Relaxed structures from a DFT study of NH2 adsorbed on a free monolayer of WSe2

They can include metastable forms and reference structures, such as a clean host or a free molecule. Learned potentials proposed many of the starting structures, and made any amorphous part.

A slab (H2NSe32W16, net moment 1 μB), relaxed in r2SCAN+rVV10 with the first atom held:
51
Lattice="13.1999 0 0 -6.5999 11.4314 0 0 0 20" pbc="T T F"
Se 1.65 0.953 5
Se 4.95 0.953 5
Se 8.249 0.953 4.998
Se 11.553 0.953 5.003
Se 0.001 3.811 5.003
Se 3.299 3.813 5.001
Se 6.6 3.812 5
Se 9.901 3.814 4.998
Se -1.649 6.67 5.003
Se 1.65 6.67 5.003
Se 4.949 6.671 5.001
Se 8.252 6.671 5
Se -3.301 9.529 5.003
Se 0.001 9.527 5.003
Se 3.302 9.528 5.003
Se 6.601 9.529 5
W 0.005 1.906 6.668
W 3.3 1.906 6.663
W 6.6 1.907 6.664
W 9.897 1.909 6.661
W -1.65 4.764 6.667
W 1.651 4.765 6.668
W 4.95 4.765 6.664
W 8.25 4.766 6.664
W -3.3 7.623 6.666
W 0.001 7.622 6.668
W 3.3 7.622 6.668
W 6.601 7.624 6.663
W -4.951 10.482 6.669
W -1.649 10.481 6.666
W 1.651 10.481 6.667
W 4.954 10.477 6.668
Se 1.655 0.955 8.333
Se 4.949 0.955 8.329
Se 8.25 0.956 8.329
Se 11.549 0.955 8.321
Se 0.001 3.812 8.332
Se 3.302 3.811 8.329
Se 6.6 3.812 8.328
Se 9.899 3.812 8.329
Se -1.65 6.67 8.331
Se 1.651 6.67 8.332
Se 4.953 6.67 8.329
Se 8.249 6.67 8.329
Se -3.3 9.528 8.332
Se 0 9.529 8.331
Se 3.301 9.528 8.332
Se 6.602 9.524 8.333
N 12.63 0.322 10.903
H -0.678 1.301 11.196
H 5.135 11.331 11.179

A slab (H2NSe32W16, net moment 1 μB), relaxed in r2SCAN+rVV10 with the first atom held:
51
Lattice="13.1999 0 0 -6.5999 11.4314 0 0 0 20" pbc="T T F"
Se 1.65 0.953 5
Se 4.954 0.953 5.005
Se 8.251 0.953 5.002
Se 11.551 0.953 5.001
Se 0.001 3.812 5.001
Se 3.302 3.814 5
Se 6.603 3.811 5.005
Se 9.9 3.813 5.002
Se -1.65 6.671 5.002
Se 1.653 6.671 5.001
Se 4.953 6.67 5.004
Se 8.252 6.67 5.005
Se -3.297 9.528 5.005
Se 0.003 9.529 5.001
Se 3.301 9.529 5.005
Se 6.602 9.527 5.004
W 0.001 1.907 6.665
W 3.298 1.909 6.662
W 6.606 1.906 6.67
W 9.901 1.906 6.665
W -1.649 4.765 6.666
W 1.651 4.766 6.665
W 4.952 4.764 6.668
W 8.252 4.765 6.669
W -3.298 7.622 6.669
W 0.002 7.623 6.664
W 3.302 7.623 6.668
W 6.602 7.622 6.669
W -4.948 10.481 6.668
W -1.645 10.477 6.669
W 1.65 10.482 6.67
W 4.952 10.481 6.668
Se 1.651 0.956 8.33
Se 4.951 0.955 8.323
Se 8.256 0.955 8.335
Se 11.551 0.955 8.331
Se 0.001 3.812 8.329
Se 3.3 3.812 8.33
Se 6.602 3.811 8.334
Se 9.903 3.81 8.331
Se -1.646 6.67 8.331
Se 1.65 6.671 8.33
Se 4.951 6.67 8.332
Se 8.252 6.67 8.334
Se -3.298 9.528 8.333
Se 0.003 9.523 8.333
Se 3.301 9.528 8.333
Se 6.601 9.529 8.333
N 6.009 0.298 10.905
H -1.426 11.168 11.111
H 5.751 1.229 11.254

A slab (H2NSe32W16, net moment 1 μB), relaxed in r2SCAN+rVV10 with the first atom held:
51
Lattice="13.1999 0 0 -6.5999 11.4314 0 0 0 20" pbc="T T F"
Se 1.65 0.953 5
Se 4.95 0.953 5
Se 8.25 0.953 5
Se 11.55 0.952 5
Se 0 3.81 4.999
Se 3.3 3.811 4.999
Se 6.599 3.81 4.999
Se 9.901 3.81 4.998
Se -1.649 6.668 4.998
Se 1.65 6.668 4.998
Se 4.95 6.669 4.997
Se 8.249 6.669 4.999
Se -3.3 9.528 4.999
Se 0 9.527 5
Se 3.301 9.527 5
Se 6.6 9.526 4.997
W 0 1.906 6.664
W 3.3 1.905 6.664
W 6.6 1.905 6.665
W 9.901 1.905 6.664
W -1.65 4.763 6.663
W 1.65 4.764 6.663
W 4.949 4.766 6.662
W 8.251 4.761 6.661
W -3.297 7.622 6.661
W 0.001 7.621 6.664
W 3.301 7.62 6.662
W 6.597 7.623 6.665
W -4.952 10.478 6.664
W -1.65 10.479 6.664
W 1.651 10.479 6.664
W 4.952 10.478 6.664
Se 1.649 0.952 8.328
Se 4.95 0.953 8.329
Se 8.251 0.952 8.329
Se 11.551 0.951 8.329
Se 0 3.811 8.328
Se 3.301 3.812 8.328
Se 6.599 3.813 8.328
Se 9.9 3.811 8.328
Se -1.649 6.669 8.328
Se 1.652 6.669 8.328
Se 4.95 6.671 8.329
Se 8.248 6.67 8.319
Se -3.301 9.527 8.328
Se 0.001 9.526 8.328
Se 3.302 9.525 8.328
Se 6.599 9.524 8.332
N 7.18 7.108 10.973
H 7.097 6.098 11.143
H 8.116 7.325 11.337
